Relaxed structures from a DFT study of these cases:
- an O vacancy with added NH near the interface of amorphous Al2O3 on amorphous InGaZn4O7
- an O vacancy near the interface of amorphous Al2O3 on amorphous InGaZn4O7

They can include metastable forms and reference structures, such as a clean host or a free molecule. Learned potentials proposed many of the starting structures, and made any amorphous part.

A periodic cell (Al52Ga11HIn11NO154Zn44), relaxed in r2SCAN:
274
Lattice="11 0 0 0 11 0 0 0 25.5228" pbc="T T T"
O 2.182 0.308 0.023
Zn 3.572 4.384 0.04
Al 3.625 1.34 0.059
Zn 0.564 1.329 0.207
O 5.519 3.877 0.165
O 8.561 7.746 0.168
Al 10.689 4.572 0.338
Zn 2.268 6.944 0.343
Zn 10.52 7.898 0.419
Zn 5.088 8.621 0.375
Ga 6.647 0.495 0.514
O 7.008 9.725 0.581
In 7.562 5.81 0.655
O 3.205 8.827 0.785
Zn 8.618 2.303 1.422
O 2.998 5.597 1.44
O 6.01 7.191 1.433
O 3.966 1.861 1.716
O 10.427 1.558 1.838
O 6.874 1.36 2.125
O 7.76 3.982 2.067
O 10.86 4.473 2.129
O 0.86 7.61 2.089
In 7.744 8.452 2.124
In 5.703 3.195 2.283
Zn 4.458 6.523 2.394
Zn 1.351 5.711 2.571
O 8.69 6.599 2.561
Zn 2.359 8.893 2.619
Zn 10.712 10.903 2.811
O 9.534 9.367 2.975
Ga 3.057 0.956 3.068
O 1.676 10.68 3.06
Zn 0.328 2.791 3.171
O 4.868 4.878 3.334
Zn 10.483 7.684 3.528
In 8.93 4.829 3.65
O 3.799 7.92 3.632
O 6.95 9.577 3.67
O 2.159 2.439 3.805
Zn 6.314 0.627 3.865
O 4.402 10.992 3.859
O 5.502 2.514 4.401
O 1.947 5.494 4.444
Zn 5.26 8.967 4.476
Ga 8.645 10.016 4.62
O 10.199 3.393 4.708
In 3.408 3.861 4.676
O 10.288 0.171 4.809
Zn 5.739 5.76 4.841
O 0.931 8.406 4.85
O 9.936 6.336 5.048
Zn 2.612 7.329 5.094
Zn 1.065 10.358 5.177
O 7.559 5.026 5.293
O 7.67 0.439 5.377
O 6.34 7.386 5.612
Zn 4.312 0.543 5.736
In 0.37 4.862 5.745
O 8.906 8.659 5.848
Zn 9.424 1.568 5.942
Ga 8.121 6.872 5.954
O 4.637 4.676 6.098
O 2.453 0.258 6.206
In 6.452 3.247 6.198
O 5.079 9.778 6.245
O 1.833 3.599 6.626
In 10.763 8.013 6.595
O 3.274 7.772 6.85
Zn 6.665 10.802 6.947
Zn 1.509 1.664 7.026
O 5.412 1.471 7.086
O 8.191 2.477 7.166
Zn 5.369 8.162 7.283
O 0.568 6.223 7.41
O 0.796 9.515 7.52
Zn 2.838 9.642 7.47
O 10.701 1.491 7.605
O 8.678 6.885 7.787
Zn 4.665 5.149 7.967
O 6.222 4.056 8.22
Zn 2.315 6.869 8.23
Zn 9.684 2.886 8.544
Ga 1.958 3.868 8.485
O 6.776 9.594 8.459
Zn 4.226 1.264 8.612
O 5.551 6.771 8.61
Zn 0.042 10.862 8.669
Zn 6.957 2.375 8.836
O 2.526 2.152 8.877
Zn 7.268 5.634 8.89
Zn 10.179 5.758 8.887
O 3.85 10.372 9.005
O 3.079 5.182 9.091
O 0.35 4.077 9.306
In 8.382 8.521 9.258
O 8.757 4.475 9.371
O 9.534 10.19 9.759
O 2.369 7.817 9.859
O 5.638 1.446 10.012
O 8.538 2.036 10.079
Zn 5.709 10.3 10.055
O 10.365 7.218 10.18
O 1.167 0.012 10.291
Zn 5.517 7.359 10.434
O 7.48 7.079 10.508
In 2.83 9.706 10.783
Ga 8.561 0.405 10.901
In 2.101 1.762 10.997
Ga 1.015 7.356 10.98
Ga 8.416 3.656 11.126
Zn 3.414 5.205 11.103
O 6.574 3.94 11.337
Zn 0.348 4.454 11.271
O 4.743 8.892 11.266
O 7.19 10.316 11.329
O 3.628 3.27 11.408
Ga 5.327 2.536 11.48
Zn 10.797 10.1 11.496
O 9.569 4.983 11.833
Zn 9.004 6.961 11.769
O 1.622 5.832 11.934
O 0.578 2.715 11.987
O 3.308 0.42 12.113
O 1.175 8.843 12.054
O 4.889 6.109 12.155
O 9.723 0.465 12.325
O 9.407 8.684 12.612
Zn 6.683 5.355 12.674
O 8.436 2.701 12.881
Zn 4.738 8.029 12.998
Zn 7.758 9.581 13.026
O 5.612 1.643 13.139
Ga 10.26 2.081 13.189
H 3.009 3.86 13.176
Al 4.185 0.569 13.629
O 8.077 6.283 13.624
Zn 10.977 8.575 13.693
Zn 9.621 5.169 13.803
Al 1.808 6.008 13.927
O 2.985 7.405 13.86
N 2.723 4.337 14.042
Zn 4.432 5.382 13.999
Ga 7.017 2.544 14.082
O 0.106 6.649 14.168
O 6.342 8.217 14.158
O 0.496 1.197 14.269
O 4.264 9.828 14.284
O 10.443 3.62 14.436
O 6.239 4.254 14.362
Zn 1.978 2.421 14.466
O 7.172 10.563 14.582
O 1.253 9.548 14.835
Al 2.856 8.818 14.921
O 3.52 1.348 15.029
Al 7.609 7.275 15.038
Al 5.808 9.652 15.29
Al 0.409 10.975 15.483
O 7.759 1.885 15.674
O 9.135 7.774 15.839
O 9.726 10.405 15.824
Al 8.136 0.188 15.877
O 4.377 5.751 15.929
O 1.731 5.888 15.851
Al 0.102 6.682 16.015
Al 10.751 3.719 16.139
Al 2.997 4.368 16.129
Al 5.939 4.674 16.155
O 1.503 3.197 16.291
O 4.616 3.367 16.269
O 6.901 6.288 16.297
O 5.303 10.992 16.535
O 10.075 5.355 16.583
O 3.191 8.319 16.571
Al 4.568 1.647 16.68
O 6.53 8.839 16.709
Al 9.77 8.988 16.932
O 0.82 0.489 17.038
O 0.349 8.158 17.049
O 7.405 4.058 17.064
O 9.865 2.762 17.257
Al 3.532 6.51 17.405
Al 7.85 2.373 17.531
Al 1.557 1.923 17.569
Al 8.53 5.311 17.559
O 7.784 0.073 17.652
Al 6.473 7.43 17.833
Al 1.919 8.626 17.82
O 3.24 1.471 17.884
O 3.036 4.783 17.884
Al 6.122 10.252 17.977
O 6.084 2.17 18.091
O 5.053 6.505 18.398
O 7.801 6.56 18.613
O 2.446 7.195 18.63
O 9.482 9.426 18.637
O 2.215 10.025 18.802
O 1.084 2.924 18.931
O 8.732 1.897 19.14
Al 10.16 3.04 19.102
O 9.21 4.565 19.108
O 6.003 8.789 19.059
Al 8.96 0.141 19.237
Al 3.351 0.321 19.216
O 5.085 0.046 19.343
Al 2.494 4.176 19.439
Al 5.696 3.008 19.569
O 6.436 4.609 19.996
Al 10 8.478 20.038
O 3.909 3.084 20.05
O 1.14 5.287 20.057
Al 5.206 5.872 20.059
O 0.73 8.399 20.119
O 10.681 0.25 20.238
Al 8.196 5.58 20.162
Al 2.032 6.945 20.33
Al 1.188 10.129 20.396
O 9.366 6.961 20.476
O 7.753 10.769 20.532
O 3.573 5.567 20.621
Al 5.051 8.623 20.555
O 2.456 0.401 20.76
Al 6.102 0.316 20.852
O 10.526 3.012 20.948
O 3.315 8.332 20.971
O 5.893 2.044 21.066
O 5.859 7.118 21.165
Al 0.564 4.352 21.408
O 9.525 9.174 21.624
Al 10.753 1.413 21.665
O 5.328 9.94 21.676
Al 4.291 2.618 21.789
O 2.175 3.762 22.045
O 8.352 5.531 22.027
O 1.835 6.635 22.136
Al 9.032 7.283 22.185
Al 8.401 10.465 22.209
O 0.955 10.058 22.337
O 9.242 1.103 22.515
Al 3.287 5.318 22.493
Al 2.367 0.309 22.551
O 3.98 1.14 22.736
Al 2.979 8.063 22.742
O 4.72 4.063 22.792
O 1.083 1.596 22.928
O 6.839 0.322 22.981
O 10.78 4.817 22.952
O 7.632 7.925 22.995
Al 5.978 7.199 23.066
O 4.214 6.818 23.15
Al 8.955 4.566 23.337
O 10.436 7.489 23.279
O 7.557 3.358 23.398
Al 10.619 9.306 23.358
Al 5.077 10.56 23.382
O 3.259 9.849 23.489
Al 7.914 1.64 23.551
Al 0.818 6.347 23.649
Al 1.659 3.246 23.764
O 8.96 9.932 23.881
Al 6.038 4.197 23.989
O 2.29 5.083 24.091
O 5.761 8.854 24.1
O 6.532 5.863 24.204
O 1.944 7.863 24.222
Al 7.697 8.877 24.549
O 3.028 2.721 24.762
Al 2.123 9.567 25.012
O 5.053 0.41 25.083
O 0.399 3.15 25.094
O 9.077 4.723 25.123
O 0.299 9.54 25.074
O 8.028 1.461 25.281
O 0.35 6.141 25.424

A periodic cell (Al52Ga11HIn11NO154Zn44), relaxed in r2SCAN:
274
Lattice="11 0 0 0 11 0 0 0 25.5228" pbc="T T T"
Zn 3.565 4.387 0.046
Al 3.618 1.344 0.052
Zn 0.551 1.32 0.209
O 5.515 3.879 0.168
O 8.56 7.747 0.169
Al 10.682 4.569 0.35
Zn 2.245 6.965 0.378
Zn 10.513 7.895 0.441
Zn 5.085 8.63 0.38
Ga 6.642 0.495 0.514
O 7.003 9.725 0.577
In 7.561 5.81 0.664
O 3.204 8.836 0.789
Zn 8.613 2.297 1.426
O 2.987 5.595 1.437
O 6.005 7.193 1.427
O 3.951 1.863 1.709
O 10.418 1.549 1.833
O 6.869 1.36 2.121
O 7.755 3.976 2.061
O 10.847 4.466 2.14
O 0.867 7.6 2.085
In 7.742 8.447 2.119
In 5.695 3.189 2.275
Zn 4.455 6.517 2.381
Zn 1.346 5.696 2.576
O 8.682 6.591 2.554
Zn 2.359 8.896 2.629
Zn 10.72 10.888 2.799
O 9.537 9.358 2.949
O 1.67 10.675 3.035
Ga 3.046 0.948 3.06
Zn 0.323 2.77 3.167
O 4.86 4.872 3.316
Zn 10.479 7.679 3.523
In 8.933 4.814 3.637
O 3.795 7.909 3.617
O 6.948 9.586 3.647
O 2.152 2.43 3.8
O 4.399 10.979 3.829
Zn 6.305 0.623 3.855
O 5.485 2.511 4.383
O 1.945 5.47 4.439
Zn 5.263 8.955 4.445
Ga 8.642 10.02 4.595
O 10.188 3.363 4.703
In 3.414 3.843 4.665
O 10.278 0.166 4.786
Zn 5.731 5.752 4.819
O 0.916 8.375 4.84
O 9.945 6.305 5.025
Zn 2.6 7.307 5.068
Zn 1.011 10.319 5.224
O 7.555 5.018 5.271
O 7.671 0.446 5.352
O 6.338 7.384 5.562
Zn 4.307 0.527 5.709
In 0.368 4.829 5.735
O 8.908 8.64 5.788
Zn 9.426 1.584 5.906
Ga 8.112 6.864 5.908
O 4.641 4.666 6.082
O 2.448 0.245 6.169
In 6.448 3.244 6.177
O 5.094 9.773 6.206
O 1.834 3.586 6.622
In 10.738 7.952 6.589
O 3.263 7.759 6.816
Zn 6.667 10.81 6.923
O 5.408 1.468 7.044
Zn 1.523 1.655 7.001
O 8.194 2.477 7.142
Zn 5.36 8.174 7.249
O 0.57 6.173 7.411
O 0.756 9.525 7.427
Zn 2.815 9.619 7.414
O 10.707 1.504 7.572
O 8.731 6.89 7.723
Zn 4.684 5.146 7.95
O 6.24 4.054 8.205
Zn 2.333 6.824 8.189
O 6.785 9.623 8.441
Zn 9.694 2.881 8.532
Ga 1.967 3.847 8.483
O 5.583 6.779 8.539
Zn 4.239 1.206 8.573
Zn 0.033 10.861 8.615
O 2.552 2.129 8.842
Zn 6.978 2.362 8.791
Zn 7.287 5.643 8.848
Zn 10.223 5.731 8.918
O 3.858 10.318 8.918
O 3.097 5.157 9.063
In 8.388 8.509 9.168
O 8.774 4.484 9.338
O 0.385 4.025 9.373
O 9.516 10.177 9.697
O 2.33 7.777 9.808
O 5.67 1.418 9.947
O 8.551 2.057 10.062
Zn 5.706 10.249 10.065
O 10.374 7.198 10.188
O 1.166 10.988 10.221
O 7.518 7.091 10.419
Zn 5.533 7.318 10.397
In 2.844 9.636 10.684
Ga 8.548 0.399 10.834
In 2.117 1.727 10.935
Ga 1.024 7.311 10.986
Ga 8.399 3.694 11.096
Zn 3.46 5.202 11.078
O 4.755 8.87 11.25
Zn 0.395 4.416 11.343
Ga 5.355 2.516 11.389
O 3.651 3.244 11.393
O 6.576 3.922 11.352
Zn 10.792 10.042 11.399
O 7.163 10.387 11.361
Zn 8.951 6.947 11.743
O 3.44 0.351 11.833
O 9.592 4.957 11.821
O 1.668 5.817 11.944
O 4.918 6.158 11.921
O 1.169 8.835 12.011
O 0.681 2.672 12.108
O 9.758 0.434 12.208
O 9.38 8.644 12.639
O 8.434 2.637 12.847
Zn 6.413 5.296 12.792
Zn 4.725 7.854 12.978
Zn 7.735 9.584 13.018
O 5.59 1.667 13.136
Ga 10.182 2.015 13.132
H 3.01 4.169 13.091
Al 4.108 0.506 13.426
O 7.974 6.22 13.6
Zn 0.002 8.596 13.662
Zn 9.636 5.261 13.777
O 2.982 7.535 13.841
N 2.71 4.353 14.05
Al 1.96 6.082 13.963
Ga 7.129 2.429 14.106
O 6.342 8.312 14.106
Zn 1.607 2.64 14.159
O 0.179 6.672 14.177
Zn 4.369 3.129 14.279
O 4.239 9.945 14.321
O 0.238 1.236 14.38
O 3.209 1.552 14.427
O 10.433 3.686 14.397
O 6.208 4.069 14.375
O 7.201 10.64 14.601
O 1.236 9.607 14.827
Al 2.856 8.9 14.931
Al 7.576 7.301 14.965
Al 5.793 9.743 15.256
Al 0.38 10.995 15.536
O 7.808 1.887 15.76
O 9.065 7.806 15.828
O 1.781 5.96 15.899
O 9.722 10.413 15.937
Al 8.135 0.176 15.967
O 4.343 5.69 16.006
Al 0.156 6.705 16.007
Al 10.751 3.761 16.1
Al 2.94 4.463 16.121
Al 5.909 4.778 16.086
O 4.629 3.25 16.247
O 6.827 6.37 16.24
O 1.493 3.256 16.253
O 5.329 0.138 16.564
O 10.103 5.405 16.58
O 3.189 8.383 16.577
O 6.39 8.888 16.703
O 0.902 0.531 17.049
O 7.4 4.146 17.014
Al 9.744 8.956 16.957
Al 4.85 1.751 17.146
O 0.341 8.167 17.053
O 9.857 2.854 17.25
Al 3.548 6.491 17.426
Al 1.623 1.989 17.52
Al 7.97 2.516 17.532
Al 8.565 5.354 17.552
O 7.749 0.01 17.719
Al 6.446 7.447 17.802
Al 1.925 8.634 17.819
O 3.284 1.518 17.949
O 3.041 4.745 17.913
Al 6.095 10.23 17.98
O 6.188 2.299 18.23
O 5.054 6.529 18.442
O 7.805 6.594 18.576
O 2.441 7.194 18.63
O 9.488 9.416 18.661
O 2.21 10.02 18.831
O 1.104 2.928 18.922
O 8.795 1.891 19.106
Al 10.209 3.06 19.105
O 9.192 4.568 19.105
O 5.99 8.805 19.082
Al 8.947 0.129 19.239
O 5.086 0.114 19.325
Al 3.324 0.319 19.25
Al 2.507 4.176 19.468
Al 5.755 3.088 19.729
O 3.951 3.111 20.091
O 6.471 4.68 20.066
O 1.143 5.283 20.073
Al 5.205 5.916 20.095
O 0.732 8.393 20.149
Al 10.005 8.488 20.061
Al 8.199 5.609 20.162
O 10.678 0.238 20.264
Al 2.032 6.951 20.338
Al 1.181 10.127 20.423
O 9.352 6.975 20.478
O 3.576 5.578 20.64
Al 5.045 8.634 20.576
O 7.754 10.795 20.553
O 2.448 0.403 20.792
Al 6.103 0.336 20.86
O 10.542 3.017 20.944
O 3.313 8.332 20.984
O 5.899 2.057 21.155
O 5.861 7.149 21.198
Al 0.579 4.349 21.427
O 9.519 9.176 21.642
Al 10.744 1.416 21.672
O 5.3 9.977 21.666
Al 4.242 2.629 21.843
O 2.2 3.743 22.048
O 8.373 5.537 22.035
O 1.835 6.631 22.146
Al 9.031 7.287 22.198
Al 8.404 10.473 22.227
O 0.951 10.055 22.364
O 9.232 1.119 22.522
Al 3.289 5.328 22.514
Al 2.35 0.307 22.586
O 3.957 1.142 22.771
O 4.717 4.078 22.812
Al 2.974 8.063 22.757
O 1.066 1.603 22.939
O 6.839 0.31 23.003
O 10.793 4.797 22.968
O 7.633 7.931 23.01
Al 5.975 7.211 23.092
O 4.211 6.821 23.168
Al 8.959 4.566 23.346
O 10.438 7.483 23.284
O 7.553 3.367 23.4
Al 10.617 9.3 23.381
Al 5.07 10.561 23.391
O 3.257 9.839 23.496
Al 7.901 1.647 23.556
Al 0.822 6.346 23.666
Al 1.645 3.252 23.78
O 8.967 9.94 23.896
Al 6.04 4.206 24.001
O 2.278 5.08 24.092
O 5.753 8.86 24.098
O 6.535 5.87 24.213
O 1.938 7.858 24.234
Al 7.7 8.885 24.557
O 3.025 2.73 24.761
Al 2.119 9.564 25.019
O 5.046 0.408 25.089
O 0.396 3.148 25.113
O 9.074 4.722 25.128
O 0.296 9.533 25.094
O 8.02 1.466 25.282
O 0.342 6.136 25.433
O 2.174 0.315 25.513

A periodic cell (Al52Ga11HIn11NO154Zn44), relaxed in r2SCAN:
274
Lattice="11 0 0 0 11 0 0 0 25.5228" pbc="T T T"
Al 3.616 1.344 0.058
Zn 3.565 4.392 0.051
Zn 0.549 1.326 0.207
O 5.52 3.896 0.175
O 8.551 7.74 0.166
Al 10.673 4.573 0.356
Zn 2.234 6.966 0.39
Zn 10.504 7.898 0.445
Zn 5.08 8.627 0.386
Ga 6.639 0.49 0.521
O 6.995 9.719 0.582
In 7.551 5.803 0.666
O 3.2 8.837 0.794
Zn 8.613 2.291 1.431
O 2.986 5.595 1.443
O 6.004 7.188 1.43
O 3.955 1.861 1.714
O 10.419 1.546 1.835
O 6.871 1.355 2.127
O 7.757 3.972 2.066
O 10.845 4.465 2.146
O 0.871 7.595 2.087
In 7.743 8.442 2.12
In 5.698 3.186 2.281
Zn 4.456 6.51 2.388
Zn 1.349 5.689 2.585
O 8.687 6.588 2.558
Zn 2.36 8.894 2.636
Zn 10.727 10.883 2.799
O 9.542 9.353 2.946
O 1.675 10.674 3.037
Ga 3.052 0.944 3.067
Zn 0.329 2.763 3.168
O 4.86 4.866 3.325
Zn 10.48 7.672 3.522
In 8.94 4.808 3.638
O 3.799 7.907 3.619
O 6.955 9.583 3.648
O 2.156 2.426 3.806
O 4.405 10.976 3.836
Zn 6.31 0.62 3.863
O 5.494 2.507 4.386
O 1.953 5.462 4.444
Zn 5.272 8.948 4.442
Ga 8.649 10.012 4.596
O 10.196 3.354 4.706
In 3.421 3.833 4.677
O 10.284 0.159 4.785
Zn 5.736 5.737 4.829
O 0.923 8.37 4.836
O 9.953 6.295 5.027
Zn 2.606 7.301 5.066
Zn 1.014 10.315 5.235
O 7.563 5.005 5.274
O 7.681 0.439 5.356
O 6.347 7.373 5.554
Zn 4.312 0.504 5.721
In 0.377 4.816 5.738
O 8.915 8.629 5.788
Zn 9.44 1.574 5.908
Ga 8.12 6.853 5.907
O 4.649 4.653 6.098
O 2.456 0.233 6.179
In 6.459 3.231 6.181
O 5.115 9.758 6.206
O 1.848 3.578 6.631
In 10.749 7.943 6.584
O 3.271 7.754 6.812
Zn 6.681 10.791 6.924
O 5.423 1.455 7.044
Zn 1.534 1.644 7.012
O 8.215 2.474 7.142
Zn 5.362 8.15 7.236
O 0.584 6.166 7.406
O 0.747 9.531 7.416
Zn 2.801 9.602 7.437
O 10.718 1.486 7.58
O 8.732 6.869 7.724
Zn 4.688 5.104 7.979
O 6.253 4.027 8.216
Zn 2.372 6.782 8.18
O 6.81 9.605 8.441
Zn 9.714 2.867 8.537
Ga 1.988 3.839 8.493
O 5.587 6.754 8.523
Zn 4.253 1.206 8.573
Zn 0.034 10.847 8.633
Zn 7.011 2.335 8.785
O 2.558 2.115 8.851
Zn 7.295 5.62 8.852
Zn 10.217 5.719 8.883
O 3.864 10.323 8.916
O 3.109 5.144 9.108
In 8.407 8.491 9.181
O 0.391 4.024 9.354
O 8.786 4.466 9.353
O 2.284 7.846 9.73
O 9.541 10.152 9.732
O 5.708 1.379 9.934
O 8.581 2.034 10.069
Zn 5.739 10.235 10.054
O 10.348 7.189 10.163
O 1.163 10.977 10.248
O 7.511 7.071 10.422
Zn 5.521 7.282 10.373
In 2.855 9.649 10.682
Ga 8.575 0.381 10.857
Ga 1.01 7.339 10.908
In 2.123 1.716 10.95
Ga 8.417 3.674 11.107
Zn 3.486 5.087 11.205
O 4.758 8.858 11.21
O 6.588 3.915 11.331
Zn 0.379 4.408 11.309
Ga 5.402 2.474 11.376
O 3.691 3.17 11.381
O 7.193 10.35 11.364
Zn 10.822 10.031 11.455
Zn 8.946 6.93 11.742
O 9.599 4.957 11.844
O 3.419 0.337 11.877
O 1.665 5.84 11.881
O 4.924 6.163 11.932
O 1.196 8.784 12.034
O 0.667 2.679 12.09
O 9.764 0.407 12.259
O 9.413 8.607 12.66
O 8.427 2.603 12.826
Zn 6.453 5.305 12.755
Zn 4.761 7.911 12.934
Zn 7.78 9.586 13.034
O 5.61 1.65 13.113
Ga 10.19 2.016 13.156
Al 4.111 0.552 13.459
O 7.99 6.238 13.605
Al 1.994 6.037 13.729
Zn 0.014 8.527 13.697
Zn 9.645 5.275 13.809
O 3.08 7.461 13.936
Ga 7.105 2.417 14.084
Zn 1.665 2.726 14.089
Zn 4.265 3.332 14.098
O 6.33 8.321 14.1
N 2.675 4.429 14.199
O 6.221 4.083 14.33
O 0.306 6.609 14.277
O 4.23 9.955 14.309
O 0.322 1.272 14.366
O 10.347 3.656 14.412
O 3.268 1.623 14.475
O 7.204 10.638 14.594
O 1.237 9.6 14.799
Al 2.857 8.912 14.937
Al 7.551 7.309 14.969
H 4.183 6.338 15.196
Al 5.783 9.765 15.25
Al 0.397 0.008 15.509
O 7.792 1.896 15.745
O 8.995 7.846 15.847
O 9.727 10.439 15.911
Al 8.133 0.189 15.955
O 4.332 5.764 15.968
Al 10.692 3.718 16.103
Al 2.808 4.442 16.117
Al 5.973 4.707 16.06
Al 0.278 6.675 16.11
O 4.673 3.335 16.21
O 6.739 6.364 16.193
O 1.409 3.253 16.311
O 1.89 6.059 16.281
O 5.325 0.166 16.545
O 10.126 5.404 16.583
O 3.181 8.456 16.595
O 6.351 8.896 16.695
Al 9.73 8.98 16.944
O 0.908 0.502 17.043
O 7.447 4.152 16.999
Al 4.825 1.801 17.074
O 0.328 8.205 17.064
O 9.824 2.831 17.283
Al 1.593 1.973 17.54
Al 7.947 2.495 17.539
Al 3.382 6.459 17.477
Al 8.606 5.346 17.58
O 7.737 0.033 17.709
Al 6.388 7.438 17.776
Al 1.918 8.694 17.829
O 3.28 1.542 17.927
O 3.124 4.675 17.93
Al 6.068 10.244 17.971
O 6.162 2.32 18.201
O 4.987 6.516 18.399
O 7.761 6.577 18.541
O 2.408 7.259 18.686
O 9.479 9.445 18.655
O 2.204 10.06 18.862
O 1.092 2.907 18.957
O 8.754 1.906 19.143
Al 10.188 3.055 19.137
O 9.2 4.587 19.133
O 5.947 8.803 19.065
Al 8.932 0.143 19.248
O 5.083 0.128 19.331
Al 3.325 0.368 19.263
Al 2.512 4.159 19.491
Al 5.739 3.08 19.717
O 6.446 4.681 20.048
O 3.939 3.076 20.114
O 1.135 5.287 20.07
Al 5.177 5.919 20.062
Al 9.984 8.522 20.063
Al 8.164 5.626 20.16
O 0.707 8.418 20.183
O 10.668 0.257 20.271
Al 1.995 6.973 20.368
Al 1.177 10.15 20.442
O 9.292 7.019 20.456
O 3.564 5.561 20.638
Al 5.022 8.638 20.573
O 7.746 10.783 20.559
O 2.446 0.431 20.811
Al 6.099 0.332 20.865
O 10.523 3.024 20.97
O 3.296 8.338 21.006
O 5.912 2.058 21.152
O 5.842 7.145 21.177
Al 0.567 4.359 21.432
Al 10.74 1.421 21.692
O 9.517 9.192 21.656
O 5.293 9.974 21.669
Al 4.266 2.616 21.857
O 8.372 5.548 22.027
O 2.18 3.757 22.054
O 1.825 6.629 22.158
Al 9.021 7.301 22.191
Al 8.393 10.476 22.239
O 0.94 10.081 22.379
O 9.225 1.117 22.535
Al 3.28 5.322 22.514
Al 2.348 0.319 22.603
O 3.966 1.139 22.788
O 4.712 4.072 22.82
Al 2.973 8.062 22.774
O 6.83 0.313 23.007
O 1.063 1.615 22.959
O 10.781 4.813 22.973
O 7.619 7.942 22.997
Al 5.968 7.21 23.079
O 4.207 6.815 23.167
Al 8.95 4.577 23.345
O 10.43 7.49 23.28
O 7.548 3.373 23.399
Al 10.607 9.309 23.386
Al 5.064 10.558 23.398
O 3.251 9.84 23.505
Al 7.892 1.653 23.561
Al 0.81 6.349 23.674
Al 1.644 3.26 23.788
O 8.955 9.94 23.909
Al 6.037 4.212 24.004
O 2.275 5.083 24.101
O 5.744 8.855 24.1
O 6.538 5.874 24.202
O 1.932 7.858 24.243
Al 7.688 8.879 24.558
O 3.025 2.733 24.769
Al 2.113 9.565 25.027
O 5.042 0.404 25.098
O 0.393 3.156 25.12
O 9.066 4.723 25.13
O 0.289 9.533 25.101
O 8.009 1.47 25.286
O 0.331 6.14 25.438
O 2.17 0.318 25.515
